Relaxed structures: P-3m1 MgBe2N2(0001) on R-3m Sb2Te2Se(0001)

9 cells of MgBe2N2(0001) on 4 of Sb2Te2Se(0001), with [1-210] along [1-210]; the film is strained by −4.7% and −4.7% in the plane and +1.5% along its normal. The learned potential PET-MAD placed the film on the substrate, for up to three pairs of terminations. DFT then relaxed up to 6 Å on each side of the interface, with the rest of the substrate held and the rest of the film rigid, and the same atoms of each slab alone.

The interface (72 Be, 36 Mg, 72 N, 24 Sb, 12 Se and 24 Te atoms), relaxed in r2SCAN+rVV10:
240
Lattice="8.3982 0 0 -4.1991 7.273 0 0 0 64" pbc="T T F"
Te -2.095 3.635 7.37
Te 2.104 3.635 7.37
Te -4.194 7.272 7.37
Te 0.005 7.272 7.37
Sb 2.103 1.214 9.093
Sb 6.302 1.214 9.093
Sb 0.004 4.85 9.093
Sb 4.203 4.85 9.093
Se 0.006 2.427 10.89
Se 4.205 2.427 10.89
Se -2.094 6.063 10.89
Se 2.105 6.063 10.89
Sb 0 0 12.683
Sb 4.199 0 12.683
Sb -2.1 3.636 12.683
Sb 2.099 3.636 12.683
Te 2.099 1.212 14.418
Te 6.299 1.212 14.418
Te 0 4.849 14.418
Te 4.199 4.849 14.418
Te 0 2.424 17.527
Te 4.199 2.424 17.527
Te -2.1 6.061 17.527
Te 2.099 6.061 17.527
Sb 0 0 19.261
Sb 4.199 0 19.261
Sb -2.099 3.636 19.261
Sb 2.099 3.636 19.261
Se 2.099 1.212 21.043
Se 6.299 1.212 21.043
Se 0 4.849 21.043
Se 4.199 4.849 21.043
Sb 0 2.424 22.824
Sb 4.199 2.424 22.824
Sb -2.1 6.061 22.824
Sb 2.099 6.061 22.824
Te 0 0 24.558
Te 4.199 0 24.558
Te -2.099 3.636 24.558
Te 2.099 3.636 24.558
Te 2.099 1.212 27.667
Te 6.299 1.212 27.667
Te 0 4.849 27.667
Te 4.199 4.849 27.667
Sb 0 2.424 29.402
Sb 4.199 2.424 29.402
Sb -2.1 6.061 29.402
Sb 2.099 6.061 29.402
Se 4.2 0.007 31.169
Se 8.387 0.004 31.169
Se 2.097 3.64 31.174
Se 6.291 3.634 31.169
Sb 2.114 1.211 32.932
Sb 6.31 1.205 32.943
Sb 0.017 4.84 32.931
Sb 4.207 4.838 32.929
Te -0.002 2.435 34.671
Te 4.185 2.431 34.669
Te -2.105 6.066 34.66
Te 2.089 6.058 34.67
Be 0.792 1.225 37.695
Be 3.596 1.225 37.693
Be 6.394 1.225 37.714
Be -0.607 3.647 37.694
Be 2.194 3.649 37.688
Be 4.996 3.647 37.694
Be -2.005 6.074 37.672
Be 0.795 6.076 37.692
Be 3.593 6.076 37.695
N -0.607 2.032 38.088
N 2.194 2.033 38.059
N 4.996 2.032 38.084
N -2.005 4.455 38.064
N 0.794 4.457 38.058
N 3.594 4.458 38.058
N -3.407 6.883 38.066
N -0.604 6.883 38.063
N 2.194 6.885 38.085
Mg 2.194 0.415 39.515
Mg 4.993 0.417 39.526
Mg 7.794 0.417 39.528
Mg 0.794 2.841 39.52
Mg 3.594 2.841 39.519
Mg 6.393 2.842 39.527
Mg -0.607 5.267 39.514
Mg 2.194 5.266 39.519
Mg 4.995 5.267 39.515
N 0.795 1.225 40.943
N 3.593 1.225 40.942
N 6.393 1.225 40.948
N 2.194 3.649 40.94
N -0.605 3.65 40.943
N 4.993 3.65 40.943
N -2.005 6.074 40.94
N 0.794 6.073 40.942
N 3.594 6.073 40.943
Be -0.605 2.034 41.415
Be 2.194 2.033 41.413
Be 4.993 2.034 41.415
Be -2.005 4.459 41.413
Be 0.794 4.458 41.413
Be 3.594 4.458 41.413
Be -3.404 6.881 41.413
Be -0.606 6.881 41.413
Be 2.194 6.882 41.415
Be 0.794 1.225 42.766
Be 3.594 1.225 42.766
Be 6.393 1.225 42.766
Be -0.605 3.649 42.766
Be 2.194 3.649 42.766
Be 4.994 3.649 42.766
Be -2.005 6.074 42.766
Be 0.794 6.074 42.766
Be 3.594 6.074 42.766
N -0.606 2.033 43.239
N 2.194 2.033 43.239
N 4.993 2.033 43.239
N -2.005 4.458 43.239
N 0.794 4.458 43.239
N 3.594 4.458 43.239
N -3.405 6.882 43.239
N -0.606 6.882 43.239
N 2.194 6.882 43.239
Mg 2.194 0.417 44.648
Mg 4.993 0.417 44.648
Mg 7.793 0.417 44.648
Mg 0.794 2.841 44.648
Mg 3.594 2.841 44.648
Mg 6.393 2.841 44.648
Mg -0.605 5.266 44.648
Mg 2.194 5.266 44.648
Mg 4.993 5.266 44.648
N 0.794 1.225 46.057
N 3.594 1.225 46.057
N 6.393 1.225 46.057
N -0.606 3.649 46.057
N 2.194 3.649 46.057
N 4.993 3.649 46.057
N -2.005 6.074 46.057
N 0.794 6.074 46.057
N 3.594 6.074 46.057
Be -0.606 2.033 46.53
Be 2.194 2.033 46.53
Be 4.993 2.033 46.53
Be -2.005 4.457 46.53
Be 0.794 4.457 46.53
Be 3.594 4.457 46.53
Be -3.405 6.881 46.53
Be -0.606 6.881 46.53
Be 2.194 6.881 46.53
Be 0.794 1.225 47.894
Be 3.594 1.225 47.894
Be 6.393 1.225 47.894
Be -0.605 3.649 47.894
Be 2.194 3.649 47.894
Be 4.994 3.649 47.894
Be -2.005 6.074 47.894
Be 0.794 6.074 47.894
Be 3.594 6.074 47.894
N -0.606 2.033 48.367
N 2.194 2.033 48.367
N 4.993 2.033 48.367
N -2.005 4.458 48.367
N 0.794 4.458 48.367
N 3.594 4.458 48.367
N -3.405 6.882 48.367
N -0.606 6.882 48.367
N 2.194 6.882 48.367
Mg 2.194 0.417 49.776
Mg 4.993 0.417 49.776
Mg 7.793 0.417 49.776
Mg 0.794 2.841 49.776
Mg 3.594 2.841 49.776
Mg 6.393 2.841 49.776
Mg -0.605 5.266 49.776
Mg 2.194 5.266 49.776
Mg 4.993 5.266 49.776
N 0.794 1.225 51.186
N 3.594 1.225 51.186
N 6.393 1.225 51.186
N -0.606 3.649 51.186
N 2.194 3.649 51.186
N 4.993 3.649 51.186
N -2.005 6.074 51.186
N 0.794 6.074 51.186
N 3.594 6.074 51.186
Be -0.606 2.033 51.658
Be 2.194 2.033 51.658
Be 4.993 2.033 51.658
Be -2.005 4.457 51.658
Be 0.794 4.457 51.658
Be 3.594 4.457 51.658
Be -3.405 6.881 51.658
Be -0.606 6.881 51.658
Be 2.194 6.881 51.658
Be 0.794 1.226 53.004
Be 3.593 1.226 53.004
Be 6.393 1.226 53.004
Be -0.606 3.65 53.004
Be 2.193 3.65 53.004
Be 4.993 3.65 53.004
Be -2.006 6.074 53.004
Be 0.794 6.074 53.004
Be 3.593 6.074 53.004
N -0.605 2.034 53.472
N 2.194 2.034 53.472
N 4.993 2.034 53.472
N -2.005 4.459 53.472
N 0.794 4.459 53.472
N 3.594 4.459 53.472
N -3.405 6.883 53.472
N -0.605 6.883 53.472
N 2.194 6.883 53.472
Mg 2.194 0.418 54.884
Mg 4.994 0.418 54.884
Mg 7.793 0.418 54.884
Mg 0.795 2.842 54.884
Mg 3.594 2.842 54.884
Mg 6.394 2.842 54.884
Mg -0.605 5.267 54.884
Mg 2.194 5.267 54.884
Mg 4.994 5.267 54.884
N 0.794 1.223 56.336
N 3.593 1.223 56.336
N 6.393 1.223 56.336
N -0.606 3.648 56.336
N 2.194 3.648 56.336
N 4.993 3.648 56.336
N -2.005 6.072 56.336
N 0.794 6.072 56.336
N 3.594 6.072 56.336
Be -0.606 2.031 56.7
Be 2.194 2.031 56.7
Be 4.993 2.031 56.7
Be -2.005 4.456 56.7
Be 0.794 4.456 56.7
Be 3.593 4.456 56.7
Be -3.405 6.88 56.7
Be -0.606 6.88 56.7
Be 2.194 6.88 56.7

The strained slab of P-3m1 MgBe2N2(0001) alone (72 Be, 36 Mg and 72 N atoms), relaxed in r2SCAN+rVV10:
180
Lattice="8.3982 0 0 -4.1991 7.273 0 0 0 32" pbc="T T F"
Be 0.795 1.226 6.49
Be 3.595 1.226 6.49
Be 6.394 1.226 6.49
Be -0.604 3.65 6.49
Be 2.195 3.65 6.49
Be 4.994 3.65 6.49
Be -2.004 6.074 6.49
Be 0.795 6.074 6.49
Be 3.595 6.074 6.49
N -0.605 2.034 6.855
N 2.195 2.034 6.855
N 4.994 2.034 6.855
N -2.004 4.458 6.855
N 0.795 4.458 6.855
N 3.595 4.458 6.855
N -3.404 6.883 6.855
N -0.605 6.883 6.855
N 2.195 6.883 6.855
Mg 2.195 0.418 8.312
Mg 4.994 0.418 8.312
Mg 7.794 0.418 8.312
Mg 0.795 2.842 8.312
Mg 3.595 2.842 8.312
Mg 6.394 2.842 8.312
Mg -0.604 5.266 8.312
Mg 2.195 5.266 8.312
Mg 4.994 5.266 8.312
N 0.796 1.226 9.732
N 3.595 1.226 9.732
N 6.394 1.226 9.732
N -0.604 3.65 9.732
N 2.195 3.651 9.731
N 4.995 3.65 9.732
N -2.004 6.075 9.732
N 0.796 6.074 9.732
N 3.595 6.074 9.732
Be -0.604 2.034 10.204
Be 2.195 2.034 10.204
Be 4.994 2.034 10.204
Be -2.004 4.459 10.204
Be 0.795 4.458 10.204
Be 3.595 4.458 10.204
Be -3.404 6.883 10.204
Be -0.604 6.883 10.204
Be 2.195 6.883 10.204
Be 0.796 1.226 11.555
Be 3.595 1.226 11.555
Be 6.394 1.226 11.555
Be -0.604 3.651 11.555
Be 2.195 3.651 11.555
Be 4.995 3.651 11.555
Be -2.004 6.075 11.555
Be 0.796 6.075 11.555
Be 3.595 6.075 11.555
N -0.604 2.034 12.027
N 2.195 2.034 12.027
N 4.995 2.034 12.027
N -2.004 4.459 12.027
N 0.795 4.459 12.027
N 3.595 4.459 12.027
N -3.404 6.883 12.027
N -0.604 6.883 12.027
N 2.195 6.883 12.027
Mg 2.195 0.418 13.437
Mg 4.994 0.418 13.437
Mg 7.794 0.418 13.437
Mg 0.795 2.842 13.437
Mg 3.595 2.842 13.437
Mg 6.394 2.842 13.437
Mg -0.604 5.267 13.437
Mg 2.195 5.267 13.437
Mg 4.995 5.267 13.437
N 0.795 1.226 14.846
N 3.595 1.226 14.846
N 6.394 1.226 14.846
N -0.604 3.65 14.846
N 2.195 3.65 14.846
N 4.994 3.65 14.846
N -2.004 6.074 14.846
N 0.795 6.074 14.846
N 3.595 6.074 14.846
Be -0.604 2.034 15.319
Be 2.195 2.034 15.319
Be 4.995 2.034 15.319
Be -2.004 4.458 15.319
Be 0.795 4.458 15.319
Be 3.595 4.458 15.319
Be -3.404 6.882 15.319
Be -0.604 6.882 15.319
Be 2.195 6.882 15.319
Be 0.796 1.226 16.683
Be 3.595 1.226 16.683
Be 6.394 1.226 16.683
Be -0.604 3.651 16.683
Be 2.195 3.651 16.683
Be 4.995 3.651 16.683
Be -2.004 6.075 16.683
Be 0.796 6.075 16.683
Be 3.595 6.075 16.683
N -0.604 2.034 17.156
N 2.195 2.034 17.156
N 4.995 2.034 17.156
N -2.004 4.459 17.156
N 0.795 4.459 17.156
N 3.595 4.459 17.156
N -3.404 6.883 17.156
N -0.604 6.883 17.156
N 2.195 6.883 17.156
Mg 2.195 0.418 18.565
Mg 4.994 0.418 18.565
Mg 7.794 0.418 18.565
Mg 0.795 2.842 18.565
Mg 3.595 2.842 18.565
Mg 6.394 2.842 18.565
Mg -0.604 5.267 18.565
Mg 2.195 5.267 18.565
Mg 4.995 5.267 18.565
N 0.795 1.226 19.974
N 3.595 1.226 19.974
N 6.394 1.226 19.974
N -0.604 3.65 19.974
N 2.195 3.65 19.974
N 4.994 3.65 19.974
N -2.004 6.074 19.974
N 0.795 6.074 19.974
N 3.595 6.074 19.974
Be -0.604 2.034 20.447
Be 2.195 2.034 20.447
Be 4.995 2.034 20.447
Be -2.004 4.458 20.447
Be 0.795 4.458 20.447
Be 3.595 4.458 20.447
Be -3.404 6.882 20.447
Be -0.604 6.882 20.447
Be 2.195 6.882 20.447
Be 0.795 1.227 21.793
Be 3.594 1.227 21.793
Be 6.394 1.227 21.793
Be -0.605 3.651 21.793
Be 2.195 3.651 21.793
Be 4.994 3.651 21.793
Be -2.004 6.075 21.793
Be 0.795 6.075 21.793
Be 3.594 6.075 21.793
N -0.604 2.035 22.261
N 2.195 2.035 22.261
N 4.995 2.035 22.261
N -2.004 4.46 22.261
N 0.796 4.46 22.261
N 3.595 4.46 22.261
N -3.404 6.884 22.261
N -0.604 6.884 22.261
N 2.195 6.884 22.261
Mg 2.196 0.419 23.673
Mg 4.995 0.419 23.673
Mg 7.794 0.419 23.673
Mg 0.796 2.844 23.673
Mg 3.595 2.844 23.673
Mg 6.395 2.844 23.673
Mg -0.604 5.268 23.673
Mg 2.196 5.268 23.673
Mg 4.995 5.268 23.673
N 0.795 1.224 25.125
N 3.595 1.224 25.125
N 6.394 1.224 25.125
N -0.604 3.649 25.125
N 2.195 3.649 25.125
N 4.994 3.649 25.125
N -2.004 6.073 25.125
N 0.795 6.073 25.125
N 3.595 6.073 25.125
Be -0.604 2.032 25.489
Be 2.195 2.032 25.489
Be 4.994 2.032 25.489
Be -2.004 4.457 25.489
Be 0.795 4.457 25.489
Be 3.595 4.457 25.489
Be -3.404 6.881 25.489
Be -0.605 6.881 25.489
Be 2.195 6.881 25.489
